Relaxed structures from a DFT study of randomly placed Sc atoms on Al sites in Al3Sc (Pm-3m); 12.0 per 100 lattice sites, or 16% of the Al sites

They can include metastable forms, forms that only their symmetry keeps from distorting, and reference structures, such as a clean host or a free molecule. Many lattices were held, and may come from another functional. Learned potentials proposed many of the starting structures, and made any amorphous part.

A periodic cell (131 Al and 77 Sc atoms), relaxed in PBEsol with the lattice free:
208
Lattice="-0.0151 8.3431 -12.5287 0.0095 12.4926 8.3378 16.6598 -0.0005 0.0198" pbc="T T T"
Sc 4.23 8.379 -12.469
Al 2.082 8.372 -10.473
Al 6.251 8.366 -10.483
Al 14.572 8.355 -10.48
Al 8.32 10.436 -10.506
Al 0.036 10.455 -10.459
Al 10.358 8.414 -10.427
Al 4.168 10.425 -10.441
Al 12.445 10.496 -10.439
Sc 4.233 8.332 -8.466
Sc 8.309 12.417 -8.456
Sc 4.152 12.545 -8.456
Sc 2.077 6.241 -8.427
Al 6.255 6.257 -8.368
Sc 10.398 6.251 -8.445
Sc 16.632 8.341 -8.395
Sc 8.209 8.423 -8.43
Sc 12.529 8.379 -8.419
Al 2.069 10.414 -8.419
Al 10.413 10.417 -8.398
Al 6.21 10.457 -8.437
Sc 14.6 10.488 -8.409
Sc 0.061 12.561 -8.372
Sc 12.414 12.562 -8.387
Al 14.568 6.288 -8.347
Al 2.127 14.579 -8.294
Al 14.591 14.522 -8.233
Sc 4.137 10.398 -6.373
Al 6.261 4.194 -6.284
Al 10.385 4.265 -6.286
Al 4.199 6.234 -6.34
Al 16.625 6.24 -6.294
Al 8.347 6.312 -6.315
Al 12.443 6.319 -6.271
Al 2.072 8.249 -6.318
Al 6.249 8.286 -6.285
Al 14.53 8.32 -6.28
Al 8.19 10.415 -6.298
Al 12.544 10.397 -6.296
Al 16.642 10.403 -6.298
Al 10.392 12.388 -6.252
Al 2.093 12.536 -6.281
Al 6.216 12.479 -6.271
Al 14.555 12.471 -6.285
Al 0.026 14.542 -6.256
Sc 8.296 14.501 -6.287
Al 4.185 14.561 -6.266
Al 14.494 16.59 -6.251
Al 2.15 16.684 -6.26
Sc 2.081 4.205 -6.23
Al 14.565 4.224 -6.211
Sc 10.369 8.457 -6.228
Al 12.472 14.511 -6.192
Sc 10.343 16.617 -6.249
Al 6.325 16.719 -6.224
Sc 14.61 18.841 -4.352
Al 6.272 6.262 -4.273
Sc 2.033 10.313 -4.299
Sc 16.625 12.509 -4.262
Al 14.564 14.556 -4.32
Sc 0.069 16.653 -4.273
Sc 4.28 4.145 -4.191
Sc 12.533 4.242 -4.16
Sc 8.261 4.254 -4.185
Al 10.39 6.284 -4.18
Al 14.534 6.253 -4.176
Sc 16.558 8.218 -4.203
Sc 4.236 8.276 -4.192
Al 6.157 10.43 -4.219
Al 14.631 10.354 -4.174
Sc 12.574 12.329 -4.165
Sc 4.1 12.51 -4.189
Al 2.076 14.583 -4.157
Sc 4.13 16.722 -4.182
Al 2.097 18.807 -4.182
Al 6.226 18.777 -4.18
Sc 16.571 4.197 -4.104
Al 2.073 6.26 -4.102
Sc 12.532 8.333 -4.068
Sc 8.257 8.37 -4.091
Sc 8.346 12.282 -4.121
Sc 10.391 14.474 -4.096
Sc 6.284 14.581 -4.124
Sc 12.52 16.651 -4.13
Sc 8.297 16.817 -4.066
Al 10.409 18.787 -4.103
Al 10.441 10.368 -4.041
Al 14.591 16.814 -2.16
Al 4.285 2.101 -2.106
Al 8.333 2.117 -2.098
Al 16.625 2.119 -2.078
Al 12.441 2.173 -2.084
Al 2.123 4.094 -2.116
Al 6.287 4.11 -2.084
Al 10.375 4.218 -2.096
Al 14.536 4.18 -2.067
Al 12.463 6.226 -2.082
Al 16.607 6.239 -2.069
Sc 4.313 6.256 -2.104
Al 8.288 6.259 -2.074
Al 2.094 8.302 -2.088
Al 10.37 8.279 -2.066
Al 14.577 8.323 -2.062
Al 6.263 8.461 -2.051
Sc 0.041 10.442 -2.061
Al 3.995 10.417 -2.074
Al 2.045 12.548 -2.083
Al 4.14 14.549 -2.088
Al 8.321 14.509 -2.063
Sc 16.424 14.504 -2.084
Al 2.053 16.597 -2.077
Al 10.44 16.588 -2.066
Al 6.231 16.711 -2.11
Al 4.199 18.747 -2.121
Al 16.631 18.741 -2.145
Al 8.273 18.808 -2.078
Al 12.57 18.793 -2.132
Al 8.385 10.389 -1.97
Al 12.513 10.38 -2.002
Al 14.58 12.315 -1.98
Sc 6.191 12.371 -1.986
Al 10.459 12.436 -2.022
Sc 12.679 14.521 -2.028
Sc 2.133 6.194 -0.116
Al 14.556 6.22 -0.05
Sc 12.423 8.245 -0.075
Sc 4.282 16.625 -0.062
Sc 8.311 0.009 0
Sc 0.032 0.111 0.019
Al 6.307 2.076 -0.017
Al 14.545 2.111 0.006
Al 10.357 2.151 -0.025
Sc 4.261 4.045 0.039
Sc 16.596 4.112 -0.006
Sc 8.312 4.186 0.001
Sc 12.466 4.179 -0.005
Al 10.368 6.217 -0.025
Sc 8.31 8.293 0.036
Sc 16.63 8.291 -0.018
Sc 4.269 8.432 0.03
Al 10.407 10.389 0.036
Al 6.25 14.538 -0.021
Al 2.064 14.643 -0.047
Al 10.421 14.613 0.002
Sc 8.247 16.629 -0.025
Sc 16.546 16.643 -0.003
Sc 12.393 0.164 0.052
Al 2.095 2.135 0.065
Al 6.235 6.234 0.057
Al 2.076 10.381 0.079
Al 6.287 10.423 0.129
Al 14.578 10.362 0.066
Sc 4.097 12.49 0.124
Sc 8.379 12.49 0.088
Sc 12.461 12.482 0.097
Sc 12.587 16.685 0.051
Sc 0.051 12.511 0.171
Al 14.579 14.525 0.2
Al 10.387 4.167 2.043
Al 0.068 6.215 2.046
Al 12.405 6.225 2.032
Al 4.183 6.267 2.029
Al 2.097 4.195 2.055
Al 6.269 4.176 2.066
Al 14.566 4.267 2.091
Al 8.323 6.214 2.076
Sc 14.623 8.171 2.145
Al 6.228 8.32 2.1
Al 10.386 8.282 2.057
Al 8.353 10.415 2.083
Al 6.269 12.517 2.058
Al 10.39 12.456 2.126
Al 4.193 14.611 2.085
Al 8.295 14.6 2.078
Al 12.522 14.632 2.11
Al 16.654 14.627 2.148
Sc 2.088 8.296 2.169
Al 4.185 10.399 2.154
Sc 12.533 10.361 2.167
Al 16.643 10.367 2.194
Al 2.11 12.485 2.172
Al 14.569 12.494 2.18
Al 6.266 6.207 4.132
Al 10.314 6.196 4.105
Sc 8.263 8.362 4.055
Al 10.38 10.436 4.148
Sc 4.287 12.532 4.116
Al 2.124 14.622 4.149
Sc 10.365 14.678 4.074
Sc 12.405 8.119 4.189
Al 2.137 10.441 4.236
Al 6.248 10.416 4.206
Sc 8.243 12.472 4.159
Sc 0.039 12.593 4.17
Sc 12.43 12.652 4.185
Al 6.319 14.596 4.168
Al 14.569 14.618 4.203
Sc 0.084 8.25 4.329
Sc 4.263 8.314 4.256
Sc 14.604 10.419 4.352
Al 8.358 10.441 6.247
Sc 12.371 10.451 6.245
Al 0.21 10.49 6.267
Al 4.198 10.462 6.266
Al 6.257 12.493 6.268
Al 10.345 12.595 6.254
Al 14.517 12.642 6.275
Sc 2.188 12.678 6.266

A periodic cell (131 Al and 77 Sc atoms), relaxed in PBEsol with the lattice free:
208
Lattice="-12.508 -8.3179 -4.1755 -8.3326 4.1501 12.5258 -4.1702 12.485 -8.3646" pbc="T T T"
Sc -14.611 4.28 -10.489
Al -12.398 6.247 -10.524
Sc -14.603 2.149 -8.408
Al -10.403 6.257 -8.378
Sc -12.484 8.269 -8.364
Sc -8.343 8.276 -8.398
Al -6.292 10.329 -8.37
Sc -12.395 4.218 -8.303
Al -14.688 6.203 -8.303
Sc -16.852 4.157 -8.241
Al -6.294 12.361 -6.423
Sc -12.408 -2.02 -6.347
Al -14.585 0.03 -6.307
Al -10.418 0.058 -6.258
Al -16.681 2.025 -6.275
Al -12.482 2.024 -6.305
Al -14.619 4.197 -6.287
Al -10.403 4.164 -6.293
Al -12.519 6.229 -6.298
Al -8.336 6.25 -6.328
Al -14.612 8.267 -6.268
Al -10.403 8.33 -6.286
Al -6.26 8.33 -6.338
Al -8.327 10.385 -6.317
Al -4.185 10.468 -6.285
Al -18.776 4.133 -6.184
Al -20.773 6.273 -6.197
Al -16.671 6.257 -6.207
Sc -12.487 -4.058 -4.33
Al -14.587 -2.017 -4.303
Sc -8.315 -0.038 -4.255
Al -14.614 2.07 -4.259
Al -6.277 2.103 -4.254
Sc -12.474 4.102 -4.331
Sc -8.333 4.216 -4.318
Al -6.244 6.248 -4.284
Sc -12.587 8.213 -4.267
Sc -8.268 8.255 -4.31
Sc -4.179 8.29 -4.287
Al -18.756 2.047 -4.166
Al -10.397 2.086 -4.224
Sc -16.735 4.131 -4.229
Sc -4.16 4.269 -4.178
Al -14.612 6.181 -4.193
Al -10.432 6.24 -4.237
Sc -16.681 8.332 -4.177
Al -6.259 10.341 -4.229
Sc -10.363 10.455 -4.182
Al -10.424 -2.042 -4.141
Sc -16.654 0.005 -4.123
Sc -12.508 0.074 -4.137
Al -18.733 6.223 -4.138
Sc -8.133 12.53 -4.122
Sc -8.336 2.144 -2.166
Al -4.361 2.122 -2.193
Al -6.266 4.266 -2.172
Al -2.088 4.319 -2.162
Sc -12.763 -6.279 -2.113
Sc -10.511 -4.298 -2.062
Sc -14.57 -3.992 -2.135
Al -12.413 -2.059 -2.099
Al -8.383 -2.114 -2.09
Al -14.599 -0.015 -2.086
Al -10.409 0.013 -2.098
Al -6.32 -0.046 -2.116
Al -16.737 2.088 -2.105
Al -12.46 2.114 -2.096
Al -18.743 4.144 -2.079
Sc -14.616 4.08 -2.133
Al -10.42 4.18 -2.103
Al -20.811 6.185 -2.063
Al -16.654 6.205 -2.094
Sc -12.496 6.212 -2.067
Al -8.35 6.196 -2.111
Al -4.13 6.31 -2.126
Al -18.706 8.206 -2.087
Al -14.594 8.26 -2.087
Sc -10.355 8.253 -2.086
Sc -6.298 8.252 -2.121
Al -16.531 10.404 -2.111
Sc -12.543 10.375 -2.078
Al -10.362 12.489 -2.065
Al -16.771 -2.038 -2.045
Al -18.759 0.045 -2.047
Al -8.335 10.393 -2.046
Sc -2.148 2.076 -0.364
Sc -18.722 10.422 -0.254
Sc -4.175 -0.074 -0.153
Sc -4.253 4.261 -0.103
Sc -20.822 8.284 -0.108
Sc -16.646 -4.178 0.007
Al -10.423 -2.07 0.006
Al -6.244 -2.109 0.013
Sc -12.587 -0.053 0.006
Sc -8.324 -0.025 -0.024
Sc -16.677 0.099 -0.016
Al -18.764 2.1 0.007
Al -14.571 2.07 0.036
Sc -10.449 2.085 0.023
Al -6.23 2.08 -0.038
Sc -20.819 4.144 -0.009
Sc -16.724 4.095 0.002
Sc -8.222 4.197 0.037
Al -22.897 6.218 0.016
Al -18.743 6.238 0.013
Al -14.638 6.184 0.007
Al -6.242 6.296 0.016
Sc -16.645 8.31 -0.044
Al -14.596 10.426 0.017
Al -10.41 10.402 -0.011
Sc -12.506 12.555 -0.007
Al -14.566 -6.141 0.146
Al -14.655 -2.038 0.067
Sc -12.55 4.153 0.144
Al -10.398 6.188 0.073
Sc -12.566 8.238 0.127
Sc -8.314 8.319 0.097
Sc -8.285 12.489 0.06
Al -10.377 14.528 0.068
Sc -12.552 -4.071 0.19
Al -8.349 2.038 2.048
Al -3.969 2.099 2.025
Al -18.742 8.377 2.023
Al -18.784 12.432 2.037
Sc -8.342 -2.08 2.145
Al -18.738 0.012 2.09
Al -14.618 0.022 2.125
Al -10.47 -0.018 2.094
Sc -6.132 0.062 2.077
Al -12.562 2.014 2.097
Al -20.849 2.113 2.093
Al -16.69 2.081 2.104
Al -14.657 4.128 2.105
Al -6.175 4.085 2.095
Al -22.903 4.171 2.052
Al -18.755 4.164 2.073
Al -10.395 4.19 2.13
Sc -16.678 6.229 2.13
Al -20.811 6.278 2.068
Al -14.633 8.323 2.132
Al -10.386 8.298 2.138
Al -16.691 10.383 2.055
Sc -12.504 10.418 2.053
Al -8.36 10.41 2.118
Al -14.603 12.458 2.08
Al -10.403 12.48 2.094
Al -12.498 14.454 2.077
Al -14.633 -4.15 2.186
Sc -16.688 -2.055 2.172
Al -12.532 -2.038 2.156
Al -12.528 6.219 2.153
Sc -8.244 6.231 2.19
Sc -20.845 -0.031 4.079
Al -22.886 2.122 4.139
Al -18.769 2.091 4.087
Al -10.494 2.082 4.12
Sc -8.286 4.022 4.135
Sc -12.577 4.106 4.086
Sc -20.803 4.182 4.096
Al -14.587 10.401 4.134
Al -18.735 -2.098 4.195
Al -10.43 -2.045 4.196
Sc -12.537 0.009 4.221
Sc -16.671 0.092 4.228
Sc -8.405 0.165 4.242
Al -6.127 2.035 4.211
Al -14.596 2.071 4.188
Sc -16.684 4.097 4.239
Al -18.749 6.239 4.188
Al -14.605 6.24 4.209
Al -10.398 6.202 4.198
Sc -12.502 8.336 4.161
Sc -16.699 8.369 4.226
Sc -8.318 8.429 4.247
Al -10.42 10.422 4.179
Sc -12.502 12.512 4.207
Sc -16.611 -4.232 4.337
Al -14.6 -2.062 4.292
Al -6.214 6.254 4.273
Al -16.773 -2.055 6.241
Al -20.726 -2.04 6.201
Al -18.75 -0.017 6.214
Al -16.675 6.236 6.235
Al -8.334 6.203 6.207
Al -14.555 8.317 6.228
Al -10.423 8.337 6.242
Al -12.49 10.399 6.205
Al -18.728 -4.167 6.273
Al -10.446 0.045 6.285
Al -14.593 0.11 6.254
Al -16.696 2.093 6.267
Al -12.535 2.109 6.265
Sc -6.28 4.035 6.346
Sc -10.364 4.062 6.303
Al -14.553 4.169 6.25
Sc -12.451 6.233 6.276
Al -8.327 2.075 6.352
Al -18.807 -2.075 8.291
Sc -16.689 0.049 8.295
Sc -12.487 0.044 8.351
Al -14.608 2.04 8.352
Al -10.433 2.038 8.393
Al -10.45 6.208 8.445
Sc -12.577 4.061 8.45
Sc -8.331 4.114 8.522
Al -12.548 1.992 10.44
Al -10.464 3.97 10.393
Sc -8.363 4.023 12.34

A periodic cell (131 Al and 77 Sc atoms), relaxed in PBEsol with the lattice free:
208
Lattice="-4.1749 12.5223 0.0014 0.0033 -0.0009 -16.6289 -16.6885 -4.1704 0.003" pbc="T T T"
Al -10.386 -2.079 -16.609
Sc -12.57 -0.07 -16.606
Sc -8.349 0.061 -16.562
Sc -4.127 0.073 -16.592
Al -10.497 2.052 -16.585
Al -2.012 2.088 -16.616
Sc -8.354 4.021 -16.607
Sc -20.834 8.35 -16.599
Sc -8.27 8.443 -16.559
Sc -4.21 8.481 -16.578
Al -6.25 10.517 -16.617
Sc -10.391 10.455 -16.516
Al -16.66 2.041 -14.572
Al -18.736 4.168 -14.599
Sc -16.645 6.249 -14.595
Al -8.339 6.162 -14.578
Al -4.157 6.185 -14.605
Al -10.513 8.325 -14.559
Al -6.242 8.373 -14.572
Sc -16.592 -2.125 -14.464
Al -12.568 -2.11 -14.515
Al -8.371 -2.078 -14.531
Al -14.616 -0.048 -14.48
Al -10.448 -0.013 -14.527
Al -2.063 0.02 -14.496
Al -6.277 0.059 -14.516
Sc -12.643 2.05 -14.514
Al -8.378 2.08 -14.501
Al -4.191 2.098 -14.515
Al -10.466 4.149 -14.549
Al -6.265 4.135 -14.535
Sc -2.053 4.119 -14.536
Al -14.599 4.181 -14.532
Al -12.533 6.228 -14.542
Al -18.707 8.319 -14.516
Sc -14.639 8.387 -14.543
Al -8.263 10.516 -14.503
Al -4.163 10.482 -14.517
Sc -8.365 8.277 -12.672
Al -6.262 6.224 -12.573
Al -2.109 6.255 -12.551
Sc -4.163 8.35 -12.615
Sc -8.386 0.038 -12.476
Sc -4.187 0.1 -12.49
Al -10.457 2.097 -12.471
Al -6.321 2.087 -12.458
Sc -16.652 4.124 -12.467
Sc -8.375 4.146 -12.46
Al -18.73 6.221 -12.457
Al -10.452 6.214 -12.54
Al -14.628 6.261 -12.453
Sc -12.532 8.31 -12.459
Al -6.27 10.428 -12.473
Al -10.455 10.46 -12.528
Al -14.562 -2.093 -12.426
Al -10.386 -2.091 -12.418
Sc -12.486 -0.063 -12.382
Al -14.571 2.097 -12.407
Sc -4.235 4.128 -12.399
Sc -12.522 4.201 -12.404
Sc -20.791 8.271 -12.404
Sc -16.613 0.058 -12.321
Al -2.024 2.1 -12.331
Sc -16.687 8.388 -12.329
Al -4.239 6.279 -10.453
Al -16.489 -2.124 -10.416
Al -12.503 -2.09 -10.351
Al -2.049 -0.145 -10.414
Al -14.539 0.016 -10.365
Al -10.39 0.004 -10.414
Al -6.33 0.018 -10.397
Al -12.485 2.12 -10.419
Al -8.367 2.101 -10.405
Al -4.358 2.101 -10.385
Al -16.601 2.151 -10.378
Sc -18.803 4.018 -10.365
Al -14.601 4.201 -10.375
Al -10.448 4.188 -10.396
Al -6.338 4.221 -10.413
Al -2.096 4.436 -10.421
Al -16.693 6.181 -10.398
Al -12.548 6.239 -10.379
Al -8.356 6.258 -10.445
Al -18.73 8.309 -10.375
Al -14.56 8.313 -10.393
Sc -10.436 8.272 -10.422
Sc -6.261 8.293 -10.429
Al -4.16 10.345 -10.353
Al -12.491 10.435 -10.384
Sc -8.407 10.42 -10.449
Sc -2.044 2.125 -8.631
Al -14.516 -2.06 -8.354
Al -10.405 -2.086 -8.367
Sc -16.654 0.071 -8.426
Sc -12.427 0.084 -8.431
Sc -8.408 4.193 -8.351
Sc -4.23 4.273 -8.43
Sc -16.629 8.257 -8.4
Sc -8.437 0.084 -8.309
Sc -4.275 0.112 -8.313
Al -14.576 2.106 -8.317
Al -10.437 2.142 -8.316
Al -6.342 2.144 -8.28
Sc -16.618 4.178 -8.251
Sc -12.532 4.165 -8.326
Al -18.741 6.223 -8.316
Al -14.589 6.219 -8.284
Al -10.495 6.237 -8.288
Al -6.295 6.229 -8.253
Sc -12.63 8.276 -8.263
Sc -20.712 8.351 -8.334
Sc -10.467 10.445 -8.262
Al -18.751 2.101 -8.186
Sc -8.377 8.202 -8.176
Sc -4.146 8.295 -8.165
Sc -6.303 10.478 -8.206
Sc -12.498 -2.104 -6.298
Al -16.738 -2.046 -6.31
Sc -14.614 0.013 -6.264
Al -2.043 0.121 -6.297
Al -12.494 2.092 -6.27
Sc -4.113 2.175 -6.273
Al -10.456 4.176 -6.271
Al -2.023 4.209 -6.275
Al -18.712 8.33 -6.266
Al -8.415 -2.073 -6.236
Al -10.459 0.049 -6.243
Al -6.284 0.059 -6.218
Al -16.71 2.08 -6.184
Al -8.382 2.131 -6.246
Al -18.708 4.191 -6.198
Al -14.569 4.178 -6.196
Al -6.305 4.191 -6.221
Al -12.539 6.231 -6.192
Al -8.383 6.201 -6.191
Al -4.16 6.184 -6.201
Al -16.65 6.278 -6.211
Al -14.618 8.306 -6.182
Al -10.494 8.285 -6.249
Al -6.298 8.314 -6.204
Al -8.396 10.478 -6.232
Al -4.096 10.497 -6.244
Sc -4.167 8.418 -4.258
Al -6.255 10.443 -4.252
Sc -16.663 -4.086 -4.24
Al -14.558 -2.071 -4.174
Al -10.44 -2.093 -4.2
Sc -8.374 -0.023 -4.206
Al -10.415 2.068 -4.167
Sc -6.277 2.126 -4.16
Al -2.074 2.061 -4.162
Sc -12.433 4.111 -4.156
Al -18.768 6.278 -4.199
Sc -12.445 8.414 -4.152
Sc -8.448 8.422 -4.196
Al -10.452 10.488 -4.179
Sc -16.671 -0.066 -4.071
Sc -4.118 -0.067 -4.124
Sc -12.51 0.06 -4.133
Al -14.61 2.09 -4.148
Sc -16.664 4.201 -4.148
Sc -8.508 4.183 -4.148
Sc -4.097 4.15 -4.074
Sc -6.276 6.247 -4.099
Al -10.467 6.284 -4.121
Sc -16.72 8.34 -4.109
Sc -14.55 6.276 -4.001
Sc -2.116 6.252 -3.99
Al -16.669 -2.145 -2.087
Al -12.567 -2.069 -2.119
Sc -10.457 -0.051 -2.061
Al -14.56 0 -2.095
Al -6.28 -0.025 -2.076
Al -2.075 0.069 -2.067
Al -8.377 2.048 -2.102
Al -4.131 2.021 -2.112
Al -16.576 2.086 -2.08
Al -14.551 4.109 -2.084
Al -6.335 4.165 -2.095
Al -18.808 4.288 -2.081
Al -16.768 6.256 -2.073
Al -12.442 6.256 -2.062
Al -8.355 6.301 -2.069
Al -4.258 6.356 -2.065
Al -18.794 8.396 -2.108
Al -6.282 8.396 -2.106
Al -14.572 8.467 -2.083
Al -8.326 10.463 -2.05
Sc -4.215 10.543 -2.144
Al -8.302 -2.049 -2.042
Al -12.502 2.08 -2.037
Al -2.055 4.032 -2.033
Al -10.441 4.153 -2.036
Al -10.43 8.394 -2.025
Sc -16.555 -0.034 -0.093
Sc -4.255 4.021 -0.06
Sc -16.636 4.15 -0.056
Sc -2.141 6.247 -0.125
Al -14.612 6.267 -0.074
Sc -16.723 8.419 -0.123
Al -14.605 -2.102 -0.006
Al -6.276 2.026 -0.031
Al -14.572 2.096 -0.047
Sc -12.532 4.176 -0.019
Sc -6.275 6.229 -0.038
Al -18.763 6.271 -0.031
Sc -10.36 6.3 -0.015
Sc -12.561 8.339 -0.013
